Relaxed structures: Ge/AlAs0.625P0.375 on Ge(110)

Each layer is strained to the substrate's lattice, and an alloy is one quasirandom cell.

A superlattice of the two layers (Al32As20Ge64P12), relaxed in r2SCAN:
128
Lattice="7.9903 0 0 0 11.3 0 0 0 31.6881" pbc="T T T"
Ge 2.001 4.272 0.949
Ge 5.99 4.274 0.935
Ge 2.007 9.901 0.941
Ge 5.984 9.903 0.949
Ge 7.988 0.008 1.04
Ge 0 5.68 1.048
Ge 3.996 5.707 0.982
Ge 3.997 0.023 1.063
Ge 0.001 1.518 2.975
Ge 3.994 1.52 2.994
Ge 2.001 2.939 2.997
Ge 5.989 2.935 2.983
Ge 0.001 7.165 2.993
Ge 3.994 7.167 2.963
Ge 1.997 8.581 2.994
Ge 5.993 8.576 2.997
Ge 0 0.098 4.976
Ge 3.996 0.094 4.984
Ge 1.997 4.328 5.002
Ge 5.994 4.328 4.992
Ge 0 5.742 4.985
Ge 3.995 5.74 4.965
Ge 1.997 9.982 4.995
Ge 5.993 9.981 4.997
Ge 0 1.504 6.98
Ge 3.996 1.504 6.983
Ge 1.998 2.917 6.998
Ge 5.992 2.918 6.992
Ge 0 7.156 6.981
Ge 3.996 7.155 6.971
Ge 1.997 8.569 6.991
Ge 5.993 8.57 6.997
Ge 0 0.092 8.978
Ge 3.995 0.092 8.978
Ge 1.998 4.332 8.994
Ge 5.992 4.332 8.991
Ge 0 5.744 8.977
Ge 3.995 5.746 8.977
Ge 1.998 9.978 8.993
Ge 5.992 9.977 9.003
Ge 0 1.508 10.971
Ge 3.995 1.508 10.969
Ge 1.998 2.923 10.995
Ge 5.992 2.921 10.992
Ge 0.001 7.153 10.974
Ge 3.994 7.152 10.984
Ge 1.997 8.568 10.995
Ge 5.993 8.564 11.009
Ge -0.001 0.112 12.972
Ge 3.996 0.107 12.965
Ge 1.996 4.338 13
Ge 5.994 4.342 12.991
Ge 3.998 5.755 12.994
Ge 7.988 5.759 12.976
Ge 1.996 9.995 12.989
Ge 5.994 9.996 13.005
Ge 2 2.837 14.941
Ge 5.99 2.854 14.938
Ge 1.998 8.501 14.932
Ge 4.004 1.43 15.01
Ge 7.981 1.429 15.026
Ge 3.998 7.101 15.038
Ge 7.987 7.1 15.014
Ge 5.992 8.527 14.977
Al 4.049 11.215 16.947
As 2.006 4.193 16.998
As 5.985 4.197 17.012
Al 0 5.61 16.965
Al 3.996 5.653 17.033
As 2.004 9.829 17.006
P 5.985 9.812 16.991
Al 7.935 11.205 16.966
Al 2.001 2.7 18.941
Al 5.95 8.413 18.941
As 4.011 1.302 18.962
As 7.973 1.303 18.978
Al 5.988 2.75 18.999
P 4.012 7.01 18.997
As 7.976 7.012 18.965
Al 2.042 8.364 18.99
As 2.013 4.189 20.886
P 5.975 4.187 20.898
Al 7.941 5.538 20.906
Al 4.043 5.61 20.924
P 2.012 9.786 20.897
P 5.979 9.787 20.895
Al 3.998 11.132 20.907
Al 7.988 11.113 20.913
As 4.009 1.316 22.849
Al 2.003 2.725 22.847
Al 5.986 2.769 22.808
Al 2.043 8.374 22.81
Al 5.949 8.417 22.849
As 7.975 1.314 22.852
P 4.01 7.011 22.859
As 7.977 7.014 22.851
As 2.015 4.185 24.808
As 5.976 4.185 24.811
Al 7.989 5.582 24.826
Al 3.998 5.652 24.823
As 2.009 9.792 24.811
P 5.979 9.789 24.803
Al 4.043 11.182 24.824
Al 7.94 11.165 24.824
As 4.01 1.312 26.806
As 7.975 1.311 26.803
Al 2.003 2.719 26.767
Al 5.986 2.766 26.814
P 4.01 7.011 26.789
As 7.976 7.015 26.803
Al 2.043 8.373 26.811
Al 5.948 8.416 26.755
As 2.014 4.187 28.711
P 5.974 4.184 28.713
Al 7.944 5.523 28.741
Al 4.04 5.601 28.725
P 2.013 9.779 28.718
P 5.978 9.779 28.7
Al 3.997 11.12 28.746
Al 7.989 11.097 28.738
Al 5.99 2.799 30.649
As 4.003 1.341 30.675
As 7.982 1.336 30.656
Al 1.999 2.762 30.696
P 4.003 7.011 30.657
As 7.984 7.024 30.678
Al 2.05 8.405 30.66
Al 5.942 8.42 30.659
